Relaxed surfaces of YTiO3 (Pnma)

Miller indices refer to the conventional cell with roughly a = 5.7 Å, b = 7.6 Å, c = 5.3 Å. A slab's termination, or an adsorbate's site, needn't be the most stable one. Unless it was free, the lattice is the bulk crystal's, which may come from another functional.

A (100) slab with CO added as an adsorbate (1 C, 49 O, 16 Ti and 16 Y atoms, net moment 14 μB), relaxed in r2SCAN+U with the first 24 atoms held:
82
Lattice="5.3318 7.6133 0 -5.3318 7.6133 0 0 0 26.0559" pbc="T T F"
O 0.87 3.984 6.618
O -4.461 7.435 6.618
O 0.871 7.435 6.618
O 0.871 11.596 6.618
O -2.055 5.709 7.105
O 3.279 5.709 7.107
Y 0.041 1.903 7.237
Y 0.042 9.516 7.237
Ti 2.523 3.943 7.48
Ti -2.809 7.476 7.479
Ti 2.524 7.475 7.48
Ti 2.523 11.556 7.479
O -3.207 9.517 7.741
O 2.127 9.516 7.74
Y 0.008 5.71 7.817
Y 0.01 13.322 7.819
O -1.043 3.377 8.582
O -1.043 8.042 8.581
O 4.289 8.043 8.583
O -1.043 10.989 8.582
O 1.721 4.224 9.296
O -3.612 7.192 9.294
O 1.721 7.194 9.295
O 1.72 11.838 9.294
Y -2.48 9.517 9.888
Y 2.869 9.52 9.891
O -0.649 5.703 10.042
O -0.644 13.322 10.044
Ti 0.025 3.821 10.341
Ti -5.305 7.608 10.333
Ti 0.03 7.591 10.32
Ti 0.025 11.433 10.338
O 0.695 9.515 10.536
O 0.677 1.912 10.556
Y -2.761 5.703 10.81
Y 2.582 5.711 10.815
O -1.589 8.042 11.433
O -1.598 10.957 11.445
O -1.617 3.369 11.461
O 3.743 8.047 11.455
O 1.061 4.264 12.095
O -4.251 7.201 12.093
O 1.092 7.176 12.115
O 1.032 11.874 12.125
Y -0.041 9.459 12.705
Y -0.106 1.906 12.772
O 3.381 5.65 13.017
O -2.016 5.706 13.003
Ti -2.656 3.798 13.244
Ti -2.617 7.635 13.219
Ti 2.715 7.612 13.247
Ti -2.653 11.397 13.196
O -3.299 9.519 13.484
O 2.039 9.538 13.532
Y 0.229 13.424 13.646
Y 0.164 5.701 13.678
O -0.902 7.962 14.194
O -0.93 3.433 14.251
O 4.356 8.031 14.277
O -0.96 10.832 14.292
O 1.641 4.219 14.955
O -3.717 7.222 14.986
O 1.63 7.156 14.955
O 1.562 11.919 15.003
Y -2.775 9.486 15.745
Y 2.792 9.466 15.756
O -0.541 13.21 15.789
O -0.495 5.734 15.855
Ti -0.162 11.254 15.881
Ti -0.109 7.8 16.022
Ti -0.148 3.711 16.096
Y 2.677 5.678 16.315
Ti 5.28 7.576 16.287
O 0.484 1.933 16.37
Y -2.6 5.758 16.431
O 0.667 9.582 16.357
O -1.808 3.641 16.919
O 3.496 7.71 16.906
O -1.732 7.876 16.889
O -1.706 11.167 16.857
C -4.449 6.794 17.941
O -3.76 6.027 18.555

A (100) slab (48 O, 16 Ti and 16 Y atoms, net moment 14 μB), relaxed in r2SCAN+U with the first 24 atoms held:
80
Lattice="5.3318 7.6133 0 -5.3318 7.6133 0 0 0 26.0559" pbc="T T F"
O 0.87 3.984 6.618
O -4.461 7.435 6.618
O 0.871 7.435 6.618
O 0.871 11.596 6.618
O -2.055 5.709 7.105
O 3.279 5.709 7.107
Y 0.041 1.903 7.237
Y 0.042 9.516 7.237
Ti 2.523 3.943 7.48
Ti -2.809 7.476 7.479
Ti 2.524 7.475 7.48
Ti 2.523 11.556 7.479
O -3.207 9.517 7.741
O 2.127 9.516 7.74
Y 0.008 5.71 7.817
Y 0.01 13.322 7.819
O -1.043 3.377 8.582
O -1.043 8.042 8.581
O 4.289 8.043 8.583
O -1.043 10.989 8.582
O 1.721 4.224 9.296
O -3.612 7.192 9.294
O 1.721 7.194 9.295
O 1.72 11.838 9.294
Y -2.472 9.515 9.888
Y 2.859 9.509 9.891
O -0.649 5.714 10.042
O -0.645 13.325 10.045
Ti 0.028 3.82 10.329
Ti -5.309 7.6 10.343
Ti 0.025 7.595 10.332
Ti 0.027 11.428 10.327
O 0.689 1.897 10.549
O 0.681 9.509 10.545
Y -2.76 5.716 10.814
Y 2.579 5.71 10.815
O -1.582 3.366 11.438
O -1.596 10.993 11.446
O -1.61 8.068 11.451
O 3.725 8.06 11.459
O 1.074 4.226 12.117
O 1.047 7.148 12.094
O -4.296 7.151 12.119
O 1.096 11.844 12.1
Y -0.067 1.931 12.74
Y -0.093 9.517 12.743
O -1.991 5.743 13.003
O 3.354 5.738 13.028
Ti -2.606 3.771 13.22
Ti -2.635 7.626 13.226
Ti 2.652 7.625 13.223
Ti -2.63 11.41 13.231
O -3.291 9.504 13.512
O 2.016 9.483 13.508
Y 0.213 13.247 13.646
Y 0.185 5.698 13.668
O -0.983 3.358 14.249
O -0.903 11.085 14.215
O -0.948 8.096 14.276
O 4.368 8.093 14.292
O 1.62 4.223 14.973
O 1.613 7.12 14.959
O -3.758 7.15 14.98
O 1.652 11.816 14.97
Y 2.736 9.623 15.742
O -0.575 5.761 15.772
Y -2.712 9.475 15.776
Ti 5.144 7.708 15.924
O -0.425 13.348 15.911
Ti -0.141 7.751 16.074
Ti -0.103 11.236 16.061
Ti -0.055 3.8 16.197
Y -2.608 5.688 16.343
Y 2.698 5.665 16.33
O 0.528 1.765 16.354
O 0.67 9.504 16.445
O -1.83 7.777 16.937
O 3.577 7.797 16.855
O -1.751 11.196 16.882
O -1.789 3.675 16.974
